Relaxed structures: Pnma NiSi(111) on P4/nmm NaMgAs(001)

3 cells of NiSi(111) on 6 of NaMgAs(001), with [1-10] along [110]; the film is strained by +2.3% and −1.8% in the plane and +0.2% along its normal. The learned potential PET-MAD placed the film on the substrate, for up to three pairs of terminations. DFT then relaxed up to 6 Å on each side of the interface, with the rest of the substrate held and the rest of the film rigid, and the same atoms of each slab alone.

The strained slab of Pnma NiSi(111) alone (60 Ni and 60 Si atoms), relaxed in r2SCAN+rVV10:
120
Lattice="4.3654 4.3654 0 -13.0961 13.0961 0 0 0 25.6" pbc="T T F"
Si 0.682 4.251 7.045
Si -2.229 10.071 7.045
Si -9.504 11.527 7.045
Ni 0.602 1.983 7.303
Si -0.024 7.688 7.292
Ni -2.307 7.804 7.303
Si -7.3 9.143 7.292
Ni -5.218 13.625 7.303
Si -10.21 14.964 7.292
Si 3.987 4.237 7.355
Si -3.288 5.693 7.355
Si -6.198 11.513 7.355
Ni -1.088 5.524 7.585
Ni -3.998 11.344 7.585
Ni -11.274 12.799 7.585
Si -1.444 3.167 7.687
Si -4.354 8.987 7.687
Si -7.264 14.808 7.687
Ni 1.222 6.13 8.426
Ni -6.053 7.586 8.426
Ni -8.964 13.406 8.425
Ni 2.208 3.646 8.709
Ni -5.068 5.101 8.709
Ni -7.978 10.922 8.709
Si 0.369 2.2 9.485
Si -2.542 8.021 9.485
Si -5.452 13.841 9.485
Ni -2.73 5.696 9.7
Ni -5.641 11.517 9.7
Ni -12.916 12.972 9.7
Si -0.498 5.391 9.797
Si -3.408 11.212 9.797
Si -10.684 12.667 9.797
Si 0.506 7.9 9.86
Si -6.77 9.355 9.86
Si -9.68 15.176 9.86
Ni -1.635 3.252 10.056
Ni -4.545 9.072 10.055
Ni -7.455 14.893 10.056
Si 2.524 5.308 10.222
Si -4.752 6.763 10.221
Si -7.662 12.584 10.221
Ni 0.744 3.862 10.99
Ni -2.166 9.683 10.99
Ni -9.441 11.138 10.99
Ni -1.192 7.183 11.239
Ni -8.468 8.638 11.239
Ni -11.378 14.458 11.239
Si 4.275 4.309 11.957
Si -3.001 5.764 11.957
Si -5.911 11.585 11.957
Ni -3.213 3.45 12.177
Ni -6.124 9.271 12.177
Ni -9.034 15.091 12.177
Si -0.993 3.168 12.331
Si -3.903 8.989 12.331
Si -6.814 14.809 12.331
Si 0.058 5.644 12.383
Si -2.852 11.464 12.383
Si -10.128 12.919 12.383
Ni 2.276 5.358 12.538
Ni -5 6.813 12.538
Ni -7.91 12.633 12.538
Si 2.06 3.047 12.745
Si -0.85 8.867 12.745
Si -8.126 10.322 12.745
Ni 0.273 1.624 13.448
Ni -2.637 7.444 13.448
Ni -5.547 13.265 13.448
Ni -1.667 4.942 13.724
Ni -4.577 10.763 13.724
Ni -11.852 12.218 13.724
Si -3.457 3.53 14.46
Si -6.368 9.35 14.46
Si -9.278 15.171 14.46
Ni 0.702 5.571 14.65
Ni -6.574 7.027 14.65
Ni -9.484 12.847 14.65
Si 2.933 5.275 14.837
Si -4.342 6.73 14.837
Si -7.252 12.55 14.837
Si -0.38 3.421 14.854
Si -3.29 9.242 14.854
Si -10.566 10.697 14.854
Ni 1.833 3.117 15.036
Ni -1.077 8.938 15.036
Ni -8.353 10.393 15.036
Si -1.333 6.623 15.199
Si -4.243 12.444 15.199
Si -11.519 13.899 15.199
Ni -3.123 5.195 16.011
Ni -6.033 11.016 16.011
Ni -8.943 16.836 16.011
Ni -2.086 2.732 16.139
Ni -4.996 8.553 16.139
Ni -7.906 14.373 16.139
Si 0.401 5.668 16.924
Si -6.874 7.123 16.924
Si -9.784 12.944 16.924
Ni 0.177 3.337 17.104
Ni -2.733 9.158 17.104
Ni -10.008 10.613 17.104
Si -0.843 1.24 17.398
Si 2.384 3.149 17.436
Ni -1.522 6.826 17.415
Si -3.754 7.061 17.398
Si -0.526 8.97 17.436
Si -7.802 10.425 17.436
Ni -4.432 12.647 17.415
Si -6.664 12.881 17.398
Ni -11.708 14.102 17.415
Si -1.688 4.493 17.758
Si -4.598 10.314 17.758
Si -7.508 16.134 17.758
Ni 0.938 7.505 18.128
Ni -6.338 8.961 18.128
Ni -9.248 14.781 18.128
Ni 1.748 4.989 18.508
Ni -5.528 6.444 18.508
Ni -8.438 12.265 18.508
